Relaxed structures: P6222 NbGe2(10-10) on Im-3m W(110)

2 cells of NbGe2(10-10) on 9 of W(110), with [1-21-3] along [1-15]; the film is strained by −1.0% and −4.4% in the plane and +1.4% along its normal. The learned potential PET-MAD placed the film on the substrate, for up to three pairs of terminations. DFT then relaxed up to 6 Å on each side of the interface, with the rest of the substrate held and the rest of the film rigid, and the same atoms of each slab alone.

The interface (36 Ge, 18 Nb and 54 W atoms), relaxed in r2SCAN+rVV10:
108
Lattice="-2.7356 -7.7376 0 8.2069 0 0 0 0 38.4" pbc="T T F"
W -1.823 -6.445 6.549
W 0.913 -6.445 6.549
W 3.648 -6.445 6.549
W 0.001 -3.866 6.549
W 2.737 -3.866 6.549
W 5.472 -3.866 6.549
W 1.825 -1.287 6.549
W 4.56 -1.287 6.549
W 7.296 -1.287 6.549
W -2.734 -7.736 8.7
W 0.001 -7.736 8.7
W 2.737 -7.736 8.7
W -0.911 -5.157 8.7
W 1.825 -5.157 8.7
W 4.561 -5.157 8.7
W 0.913 -2.578 8.7
W 3.649 -2.578 8.7
W 6.384 -2.578 8.7
W -1.824 -6.448 10.928
W 0.912 -6.448 10.928
W 3.647 -6.448 10.928
W 0 -3.869 10.928
W 2.736 -3.869 10.928
W 5.471 -3.869 10.928
W 1.824 -1.29 10.928
W 4.559 -1.29 10.928
W 7.295 -1.29 10.928
W -0.908 -5.165 13.163
W 1.829 -5.165 13.172
W 4.553 -5.165 13.158
W 0.919 -2.587 13.161
W 3.644 -2.582 13.165
W 6.379 -2.582 13.155
W 0 -0.005 13.163
W 2.736 -0.005 13.162
W 5.467 -0.005 13.168
W -1.822 -6.457 15.389
W 0.92 -6.452 15.403
W 3.649 -6.465 15.402
W 0.012 -3.869 15.361
W 2.743 -3.885 15.441
W 5.462 -3.884 15.361
W 1.819 -1.291 15.398
W 4.536 -1.301 15.412
W 7.293 -1.298 15.373
W 6.351 -2.611 17.535
W 1.81 -5.189 17.627
W -0.885 -5.097 17.552
W 4.597 -5.135 17.614
W 0.92 -2.616 17.613
W 2.71 -0.009 17.624
W 5.431 -0.031 17.604
W 8.179 -0.049 17.618
W 3.625 -2.6 17.728
Ge -1.666 -6.479 19.586
Ge 3.638 -6.208 19.637
Ge 6.86 -1.278 19.664
Ge 1.153 -7.505 19.917
Ge 0.578 -4.025 19.866
Nb 5.786 -3.861 19.896
Nb 1.578 -1.33 19.921
Ge 3.206 -3.453 20.501
Nb 2.256 -5.895 21.784
Nb -0.775 -5.364 21.841
Nb 4.629 -1.521 21.782
Nb -0.478 -2.278 21.866
Ge 4.847 -5.707 22.434
Ge 2.075 -1.812 22.526
Ge 5.903 -3.518 23.116
Ge 6.442 -0.185 23.052
Ge 0.497 -7.343 23.162
Ge 0.974 -4.038 23.244
Nb -2.023 -7.633 23.961
Nb 3.462 -3.756 23.974
Ge 2.328 -6.068 24.613
Ge -0.874 -5.36 24.644
Ge -0.439 -2.178 24.631
Ge 4.633 -1.471 24.603
Ge 4.83 -5.696 25.338
Ge 2.095 -1.827 25.338
Nb 0.519 -7.297 26.102
Nb 0.937 -4.098 26.096
Nb 5.99 -3.428 26.102
Nb 6.408 -0.229 26.096
Ge -2.01 -7.634 26.897
Ge 3.462 -3.766 26.897
Ge 2.308 -6.009 27.584
Ge -0.85 -5.389 27.581
Ge -0.428 -2.14 27.584
Ge 4.621 -1.52 27.581
Nb 4.832 -5.696 28.228
Nb 2.096 -1.827 28.228
Ge 0.455 -7.294 29.025
Ge 1 -4.101 29.026
Ge 5.926 -3.425 29.025
Ge 6.472 -0.232 29.026
Ge -2.009 -7.633 29.895
Ge 3.462 -3.765 29.895
Nb 2.338 -6.076 30.403
Nb -0.887 -5.32 30.403
Nb -0.397 -2.207 30.403
Nb 4.584 -1.451 30.403
Ge 4.832 -5.699 31.206
Ge 2.097 -1.83 31.206
Ge 0.267 -7.212 31.902
Ge 1.176 -4.182 31.903
Ge 5.738 -3.344 31.902
Ge 6.648 -0.313 31.903

The strained slab of P6222 NbGe2(10-10) alone (36 Ge and 18 Nb atoms), relaxed in r2SCAN+rVV10:
54
Lattice="-2.7356 -7.7376 0 8.2069 0 0 0 0 25.6" pbc="T T F"
Nb 4.819 -5.74 6.787
Nb 2.083 -1.871 6.787
Ge 0.722 -7.455 7.015
Ge 0.71 -4.025 7.015
Ge 6.193 -3.586 7.015
Ge 6.181 -0.157 7.015
Ge -2.019 -7.674 7.882
Ge 3.452 -3.805 7.881
Nb 2.28 -6.028 8.682
Nb -0.848 -5.452 8.682
Nb -0.456 -2.159 8.682
Nb 4.624 -1.583 8.682
Ge 4.819 -5.739 9.471
Ge 2.084 -1.871 9.471
Ge 0.508 -7.389 10.09
Ge 0.924 -4.091 10.089
Ge 5.98 -3.52 10.09
Ge 6.396 -0.222 10.089
Nb -2.02 -7.674 10.837
Nb 3.451 -3.805 10.837
Ge 2.299 -6.075 11.546
Ge -0.867 -5.405 11.546
Ge -0.437 -2.206 11.546
Ge 4.604 -1.536 11.547
Ge 4.819 -5.738 12.249
Ge 2.084 -1.869 12.249
Nb 0.508 -7.339 13.013
Nb 0.926 -4.14 13.008
Nb 5.979 -3.47 13.013
Nb 6.397 -0.271 13.008
Ge -2.021 -7.676 13.809
Ge 3.451 -3.808 13.809
Ge 2.297 -6.051 14.496
Ge -0.861 -5.431 14.492
Ge -0.439 -2.182 14.496
Ge 4.61 -1.562 14.492
Nb 4.821 -5.738 15.14
Nb 2.085 -1.869 15.14
Ge 0.444 -7.336 15.937
Ge 0.989 -4.143 15.938
Ge 5.915 -3.467 15.937
Ge 6.461 -0.274 15.938
Ge -2.02 -7.676 16.806
Ge 3.451 -3.807 16.806
Nb 2.327 -6.118 17.315
Nb -0.898 -5.362 17.315
Nb -0.408 -2.249 17.315
Nb 4.573 -1.494 17.315
Ge 4.822 -5.741 18.117
Ge 2.086 -1.872 18.117
Ge 0.256 -7.254 18.814
Ge 1.165 -4.224 18.815
Ge 5.727 -3.386 18.814
Ge 6.637 -0.355 18.815

The interface (36 Ge, 18 Nb and 54 W atoms), relaxed in r2SCAN+rVV10:
108
Lattice="-2.7356 -7.7376 0 8.2069 0 0 0 0 38.4" pbc="T T F"
W -1.823 -6.445 6.684
W 0.913 -6.445 6.684
W 3.648 -6.445 6.684
W 0.001 -3.866 6.684
W 2.737 -3.866 6.684
W 5.472 -3.866 6.684
W 1.825 -1.287 6.684
W 4.56 -1.287 6.684
W 7.296 -1.287 6.684
W -2.734 -7.736 8.835
W 0.001 -7.736 8.835
W 2.737 -7.736 8.835
W -0.911 -5.157 8.835
W 1.825 -5.157 8.835
W 4.561 -5.157 8.835
W 0.913 -2.578 8.835
W 3.649 -2.578 8.835
W 6.384 -2.578 8.835
W -1.824 -6.448 11.063
W 0.912 -6.448 11.063
W 3.647 -6.448 11.063
W 0 -3.869 11.063
W 2.736 -3.869 11.063
W 5.471 -3.869 11.063
W 1.824 -1.29 11.063
W 4.559 -1.29 11.063
W 7.295 -1.29 11.063
W 2.736 -7.735 13.309
W -0.91 -5.164 13.293
W 1.823 -5.165 13.297
W 4.558 -5.165 13.299
W 0.912 -2.572 13.299
W 3.647 -2.572 13.297
W 6.38 -2.573 13.293
W 0 0 13.303
W 2.735 -0.002 13.309
W 0.905 -6.46 15.545
W -0.003 -3.859 15.491
W 2.735 -3.868 15.505
W 5.473 -3.877 15.491
W 4.565 -1.276 15.546
W -1.83 -6.455 15.555
W 3.639 -6.458 15.56
W 1.831 -1.278 15.56
W 7.3 -1.281 15.555
W -0.929 -5.143 17.675
W 1.748 -5.145 17.669
W 4.551 -5.097 17.717
W 0.919 -2.638 17.717
W 3.722 -2.59 17.669
W 6.399 -2.592 17.676
W 5.471 -7.736 17.847
W 2.753 -7.714 17.872
W 2.717 -0.021 17.872
Ge 5.833 -5.886 19.812
Ge 2.867 -5.725 19.779
Ge 2.602 -2.007 19.779
Ge -0.364 -1.847 19.813
Ge 0.175 -5.893 19.991
Ge 5.295 -1.84 19.991
Nb 3.942 -7.534 21.181
Nb 4.302 -4.128 21.183
Nb 1.167 -3.604 21.183
Nb 1.526 -0.199 21.181
Ge 1.367 -7.735 21.934
Ge 6.838 -3.866 21.856
Ge 5.674 -6.045 22.64
Ge 2.52 -5.514 22.623
Ge 2.949 -2.218 22.622
Ge -0.205 -1.688 22.641
Nb -0.006 -5.796 23.381
Nb 5.474 -1.936 23.38
Ge 3.884 -7.41 24.054
Ge 4.322 -4.195 24.062
Ge 1.147 -3.538 24.062
Ge 1.584 -0.324 24.054
Ge 1.367 -7.734 24.747
Ge 6.838 -3.865 24.725
Nb 5.68 -6.135 25.524
Nb 2.526 -5.466 25.529
Nb 2.944 -2.267 25.524
Nb -0.21 -1.597 25.529
Ge -0.003 -5.802 26.29
Ge 5.469 -1.933 26.29
Ge 3.902 -7.424 27.006
Ge 4.306 -4.178 27.008
Ge 1.167 -3.555 27.006
Ge 1.57 -0.31 27.008
Nb 1.367 -7.733 27.677
Nb 6.838 -3.864 27.677
Ge 5.72 -6.117 28.459
Ge 2.487 -5.485 28.464
Ge 2.984 -2.249 28.459
Ge -0.248 -1.616 28.464
Ge 0 -5.799 29.073
Ge 5.471 -1.931 29.073
Nb 3.891 -7.401 29.836
Nb 4.315 -4.2 29.834
Nb 1.155 -3.532 29.836
Nb 1.579 -0.332 29.834
Ge 1.365 -7.734 30.732
Ge 6.837 -3.865 30.732
Ge 5.685 -6.327 31.507
Ge 2.525 -5.284 31.512
Ge 2.95 -2.458 31.507
Ge -0.21 -1.415 31.512
Nb -0.001 -5.794 31.756
Nb 5.471 -1.926 31.756

The strained slab of P6222 NbGe2(10-10) alone (36 Ge and 18 Nb atoms), relaxed in r2SCAN+rVV10:
54
Lattice="-2.7356 -7.7376 0 8.2069 0 0 0 0 25.6" pbc="T T F"
Ge 5.699 -5.926 6.788
Ge 2.503 -5.669 6.785
Ge 2.963 -2.058 6.788
Ge -0.233 -1.8 6.785
Ge -0.002 -5.8 7.474
Ge 5.469 -1.931 7.474
Nb 3.939 -7.447 8.267
Nb 4.261 -4.15 8.268
Nb 1.203 -3.578 8.267
Nb 1.525 -0.281 8.268
Ge 1.365 -7.734 8.888
Ge 6.836 -3.865 8.888
Ge 5.7 -6.067 9.64
Ge 2.498 -5.531 9.639
Ge 2.965 -2.198 9.64
Ge -0.238 -1.663 9.639
Nb -0.005 -5.799 10.453
Nb 5.467 -1.931 10.453
Ge 3.881 -7.399 11.095
Ge 4.316 -4.2 11.095
Ge 1.145 -3.53 11.095
Ge 1.581 -0.332 11.095
Ge 1.364 -7.733 11.798
Ge 6.835 -3.864 11.798
Nb 5.677 -6.134 12.579
Nb 2.523 -5.464 12.585
Nb 2.941 -2.265 12.579
Nb -0.213 -1.595 12.585
Ge -0.006 -5.8 13.345
Ge 5.465 -1.931 13.345
Ge 3.899 -7.423 14.061
Ge 4.303 -4.177 14.063
Ge 1.163 -3.554 14.061
Ge 1.567 -0.308 14.063
Nb 1.364 -7.731 14.732
Nb 6.835 -3.862 14.732
Ge 5.717 -6.116 15.515
Ge 2.484 -5.483 15.52
Ge 2.981 -2.247 15.515
Ge -0.252 -1.614 15.52
Ge -0.004 -5.798 16.129
Ge 5.468 -1.929 16.129
Nb 3.888 -7.399 16.892
Nb 4.311 -4.199 16.89
Nb 1.152 -3.53 16.892
Nb 1.576 -0.33 16.89
Ge 1.362 -7.732 17.788
Ge 6.833 -3.863 17.788
Ge 5.682 -6.325 18.563
Ge 2.522 -5.282 18.568
Ge 2.946 -2.456 18.563
Ge -0.214 -1.414 18.568
Nb -0.004 -5.793 18.812
Nb 5.467 -1.924 18.812
